Relaxed structures: Fm-3m Al(111) on P-3m1 SrMg2As2(10-11)

21 cells of Al(111) on 4 of SrMg2As2(10-11), with [10-1] along [2-1-1-3]; the film is strained by +2.1% and −0.3% in the plane and −0.5% along its normal. The learned potential PET-MAD placed the film on the substrate, for up to three pairs of terminations. DFT then relaxed up to 6 Å on each side of the interface, with the rest of the substrate held and the rest of the film rigid, and the same atoms of each slab alone.

The interface (Al126As48Mg48Sr24), relaxed in r2SCAN+rVV10:
246
Lattice="2.201 8.3142 0 -15.4069 8.3142 0 0 0 46.08" pbc="T T F"
Mg -6.604 4.292 6.867
Mg -2.203 4.292 6.867
Mg -13.208 12.606 6.867
Mg -8.806 12.606 6.867
As -8.805 5.594 7.28
As -4.403 5.594 7.28
As -0.001 5.594 7.28
As -11.006 13.909 7.28
Sr -11.007 7.932 7.546
Sr -6.605 7.932 7.546
Sr -2.203 7.932 7.546
Sr -13.208 16.247 7.546
As -2.203 1.861 7.779
As -13.208 10.175 7.779
As -8.806 10.175 7.779
As -4.404 10.175 7.779
Mg -4.403 3.101 8.617
Mg -0.001 3.102 8.617
Mg -11.006 11.416 8.617
Mg -6.604 11.416 8.617
Mg -8.805 6.01 9.925
Mg -4.402 6.01 9.925
Mg -0.001 6.01 9.925
Mg -11.006 14.324 9.925
As -11.007 7.33 10.673
As -6.605 7.331 10.673
As -2.203 7.331 10.673
As -13.208 15.645 10.673
Sr -2.203 1.328 10.946
Sr -13.208 9.642 10.946
Sr -8.806 9.642 10.946
Sr -4.404 9.642 10.946
As -4.403 3.625 11.215
As -0.001 3.625 11.215
As -11.006 11.939 11.215
As -6.604 11.939 11.215
Mg -6.603 4.927 11.936
Mg -2.201 4.927 11.936
Mg -13.206 13.241 11.936
Mg -8.804 13.241 11.936
Mg -11.005 7.78 13.325
Mg -6.603 7.78 13.325
Mg -2.201 7.78 13.325
Mg -13.206 16.094 13.325
As -13.206 9.079 14.084
As -8.804 9.079 14.084
As -4.402 9.079 14.084
As 0 9.079 14.084
Sr -4.402 3.07 14.324
Sr 0 3.07 14.324
Sr -11.005 11.384 14.324
Sr -6.603 11.384 14.324
As -6.603 5.376 14.565
As -2.201 5.376 14.565
As -13.206 13.69 14.565
As -8.804 13.69 14.565
Mg -8.804 6.675 15.324
Mg -4.402 6.675 15.324
Mg 0 6.675 15.324
Mg -11.005 14.989 15.324
Mg -2.201 1.213 16.712
Mg -13.206 9.528 16.712
Mg -8.804 9.528 16.712
Mg -4.402 9.528 16.712
As -4.402 2.513 17.472
As 0 2.513 17.472
As -11.005 10.827 17.472
As -6.603 10.827 17.472
Sr -6.603 4.818 17.712
Sr -2.201 4.818 17.712
Sr -13.206 13.132 17.712
Sr -8.804 13.132 17.712
As -8.804 7.124 17.953
As -4.402 7.124 17.953
As 0 7.124 17.953
As -11.005 15.438 17.953
Mg 0 0.109 18.712
Mg -11.005 8.423 18.712
Mg -6.603 8.423 18.712
Mg -2.201 8.423 18.712
Mg -4.402 2.961 20.1
Mg 0 2.961 20.1
Mg -11.005 11.276 20.1
Mg -6.603 11.276 20.1
As -6.615 4.268 20.818
As -8.812 12.601 20.841
As -2.185 4.266 20.858
As -13.201 12.57 20.859
Sr -8.801 6.572 21.094
Sr -4.408 6.57 21.099
Sr 0.004 6.57 21.097
Sr -10.999 14.892 21.085
As -0.007 0.553 21.333
As -10.996 8.85 21.335
As -6.61 8.851 21.337
As -2.189 8.852 21.347
Mg -13.188 10.135 22.046
Mg -4.406 10.145 22.04
Mg -2.22 1.855 22.053
Mg -8.794 10.166 22.054
Mg -6.572 4.716 23.426
Mg -2.239 4.771 23.474
Mg -8.817 13.031 23.465
Mg -13.173 13.062 23.457
As -4.412 6.03 24.224
As -8.823 5.977 24.331
As 0.072 6.025 24.332
As -11.03 14.395 24.296
Sr -0.019 0.053 24.441
Sr -10.957 8.334 24.549
Sr -6.588 8.26 24.603
Sr -2.241 8.281 24.61
As -8.815 10.621 24.63
As -4.381 10.586 24.614
As -2.225 2.336 24.688
As -13.174 10.601 24.656
Mg -4.466 3.63 25.335
Mg 0.002 3.57 25.295
Mg -6.567 11.79 25.283
Mg -10.967 11.949 25.419
Al 0.895 6.081 26.945
Al -11.504 14.991 26.884
Al -9.028 5.958 26.965
Al -13.11 9.736 27.273
Al -2.344 2.481 27.389
Al -0.31 0.406 27.813
Al -7.131 3.855 27.845
Al -1.674 5.34 27.843
Al -6.388 6.562 27.842
Al -3.675 7.341 27.814
Al -11.149 7.728 27.849
Al -8.371 8.554 27.831
Al -2.911 10.114 27.817
Al -0.889 8.075 27.868
Al -5.633 9.351 27.851
Al -10.403 10.499 27.898
Al -7.647 11.315 27.902
Al -12.424 12.537 27.887
Al -9.535 13.295 27.855
Al 0.307 3.349 28.003
Al -4.351 4.57 27.968
Al -7.513 5.375 30.144
Al -2.062 6.955 30.147
Al -9.495 7.323 30.131
Al 0.684 7.722 30.143
Al -6.783 8.138 30.141
Al -14.182 8.525 30.073
Al -4.038 8.926 30.148
Al -11.52 9.311 30.145
Al -1.32 9.731 30.116
Al -12.741 14.121 30.106
Al -10.026 14.866 30.132
Al -0.833 2.16 30.157
Al -5.509 3.377 30.163
Al -2.771 4.146 30.161
Al -0.06 4.999 30.154
Al -4.783 6.172 30.182
Al -8.775 10.108 30.184
Al -6.04 10.928 30.154
Al -13.477 11.281 30.158
Al -10.774 12.111 30.153
Al -8.007 12.913 30.157
Al -3.924 2.994 32.447
Al -1.199 3.786 32.447
Al -5.916 4.974 32.447
Al -3.191 5.766 32.447
Al -10.632 6.162 32.447
Al -0.466 6.558 32.447
Al -7.907 6.954 32.447
Al -5.182 7.745 32.447
Al -12.623 8.141 32.447
Al -2.457 8.537 32.447
Al -9.898 8.933 32.447
Al 0.268 9.329 32.447
Al -7.173 9.725 32.447
Al -14.615 10.121 32.447
Al -4.448 10.517 32.447
Al -11.89 10.913 32.447
Al -9.165 11.704 32.447
Al -6.44 12.496 32.447
Al -13.881 12.892 32.447
Al -11.156 13.684 32.447
Al -13.148 15.664 32.447
Al -0.361 0.619 34.733
Al -2.352 2.599 34.733
Al 0.373 3.39 34.733
Al -4.344 4.578 34.733
Al -1.619 5.37 34.733
Al -9.06 5.766 34.733
Al 1.107 6.162 34.733
Al -6.335 6.558 34.733
Al -3.61 7.35 34.733
Al -11.051 7.745 34.733
Al -0.885 8.141 34.733
Al -8.326 8.537 34.733
Al -5.601 9.329 34.733
Al -13.043 9.725 34.733
Al -2.876 10.121 34.733
Al -10.318 10.517 34.733
Al -7.593 11.309 34.733
Al -4.868 12.1 34.733
Al -12.309 12.496 34.733
Al -9.584 13.288 34.733
Al -11.575 15.268 34.733
Al -0.767 2.209 37.014
Al -5.484 3.397 37.014
Al -2.759 4.189 37.014
Al -0.033 4.98 37.014
Al -7.475 5.376 37.014
Al -4.75 6.168 37.014
Al -2.025 6.96 37.014
Al -9.466 7.356 37.014
Al 0.7 7.752 37.014
Al -6.741 8.148 37.014
Al -14.183 8.543 37.014
Al -4.016 8.939 37.014
Al -11.458 9.335 37.014
Al -1.291 9.731 37.014
Al -8.733 10.127 37.014
Al -6.008 10.919 37.014
Al -13.449 11.315 37.014
Al -10.724 12.107 37.014
Al -7.999 12.899 37.014
Al -12.715 14.086 37.014
Al -9.99 14.878 37.014
Al -3.901 2.998 39.322
Al -1.176 3.79 39.322
Al -5.892 4.978 39.322
Al -3.167 5.77 39.322
Al -10.609 6.166 39.322
Al -0.442 6.562 39.322
Al -7.884 6.957 39.322
Al -5.159 7.749 39.322
Al -12.6 8.145 39.322
Al -2.433 8.541 39.322
Al -9.875 8.937 39.322
Al 0.291 9.333 39.322
Al -7.15 9.729 39.322
Al -14.591 10.125 39.322
Al -4.425 10.521 39.322
Al -11.866 10.917 39.322
Al -9.141 11.708 39.322
Al -6.416 12.5 39.322
Al -13.858 12.896 39.322
Al -11.133 13.688 39.322
Al -13.124 15.668 39.322

The strained slab of Fm-3m Al(111) alone (Al126), relaxed in r2SCAN+rVV10:
126
Lattice="2.201 8.3142 0 -15.4069 8.3142 0 0 0 25.6" pbc="T T F"
Al -0.387 0.617 7.068
Al -2.378 2.596 7.068
Al 0.347 3.388 7.068
Al -4.37 4.576 7.068
Al -1.645 5.368 7.068
Al -9.086 5.764 7.068
Al 1.08 6.16 7.068
Al -6.361 6.555 7.068
Al -3.636 7.347 7.068
Al -11.078 7.743 7.068
Al -0.911 8.139 7.068
Al -8.352 8.535 7.068
Al -5.628 9.327 7.068
Al -13.069 9.723 7.068
Al -2.902 10.119 7.068
Al -10.344 10.514 7.068
Al -7.619 11.306 7.068
Al -4.894 12.098 7.068
Al -12.335 12.494 7.068
Al -9.61 13.286 7.068
Al -11.602 15.265 7.068
Al -0.796 2.199 9.376
Al -5.512 3.387 9.376
Al -2.787 4.179 9.376
Al -0.062 4.971 9.376
Al -7.503 5.366 9.376
Al -4.778 6.158 9.376
Al -2.053 6.95 9.376
Al -9.495 7.346 9.376
Al 0.672 7.742 9.376
Al -6.77 8.138 9.376
Al -14.211 8.534 9.376
Al -4.045 8.93 9.376
Al -11.486 9.325 9.376
Al -1.32 9.722 9.376
Al -8.761 10.117 9.376
Al -6.036 10.909 9.376
Al -13.477 11.305 9.376
Al -10.752 12.097 9.376
Al -8.027 12.889 9.376
Al -12.744 14.077 9.376
Al -10.019 14.868 9.376
Al -3.926 2.997 11.657
Al -1.201 3.789 11.657
Al -5.918 4.977 11.657
Al -3.193 5.769 11.657
Al -10.634 6.165 11.657
Al -0.468 6.561 11.657
Al -7.909 6.956 11.657
Al -5.184 7.748 11.657
Al -12.626 8.144 11.657
Al -2.459 8.54 11.657
Al -9.9 8.936 11.657
Al 0.266 9.332 11.657
Al -7.176 9.728 11.657
Al -14.617 10.124 11.657
Al -4.45 10.52 11.657
Al -11.892 10.915 11.657
Al -9.167 11.707 11.657
Al -6.442 12.499 11.657
Al -13.883 12.895 11.657
Al -11.158 13.687 11.657
Al -13.15 15.666 11.657
Al -0.363 0.622 13.943
Al -2.354 2.601 13.943
Al 0.371 3.393 13.943
Al -4.346 4.581 13.943
Al -1.621 5.373 13.943
Al -9.062 5.769 13.943
Al 1.104 6.165 13.943
Al -6.337 6.561 13.943
Al -3.612 7.352 13.943
Al -11.053 7.748 13.943
Al -0.887 8.144 13.943
Al -8.328 8.54 13.943
Al -5.603 9.332 13.943
Al -13.045 9.728 13.943
Al -2.878 10.124 13.943
Al -10.32 10.52 13.943
Al -7.595 11.311 13.943
Al -4.87 12.103 13.943
Al -12.311 12.499 13.943
Al -9.586 13.291 13.943
Al -11.578 15.271 13.943
Al -0.769 2.212 16.224
Al -5.486 3.399 16.224
Al -2.761 4.191 16.224
Al -0.036 4.983 16.224
Al -7.477 5.379 16.224
Al -4.752 6.171 16.224
Al -2.027 6.963 16.224
Al -9.468 7.359 16.224
Al 0.698 7.755 16.224
Al -6.743 8.15 16.224
Al -14.185 8.546 16.224
Al -4.018 8.942 16.224
Al -11.46 9.338 16.224
Al -1.293 9.734 16.224
Al -8.735 10.13 16.224
Al -6.01 10.922 16.224
Al -13.451 11.318 16.224
Al -10.726 12.11 16.224
Al -8.001 12.901 16.224
Al -12.718 14.089 16.224
Al -9.993 14.881 16.224
Al -3.903 3.001 18.532
Al -1.178 3.793 18.532
Al -5.894 4.981 18.532
Al -3.169 5.772 18.532
Al -10.611 6.169 18.532
Al -0.444 6.564 18.532
Al -7.886 6.96 18.532
Al -5.161 7.752 18.532
Al -12.602 8.148 18.532
Al -2.436 8.544 18.532
Al -9.877 8.94 18.532
Al 0.289 9.336 18.532
Al -7.152 9.732 18.532
Al -14.594 10.128 18.532
Al -4.427 10.524 18.532
Al -11.869 10.919 18.532
Al -9.143 11.711 18.532
Al -6.418 12.503 18.532
Al -13.86 12.899 18.532
Al -11.135 13.691 18.532
Al -13.126 15.67 18.532
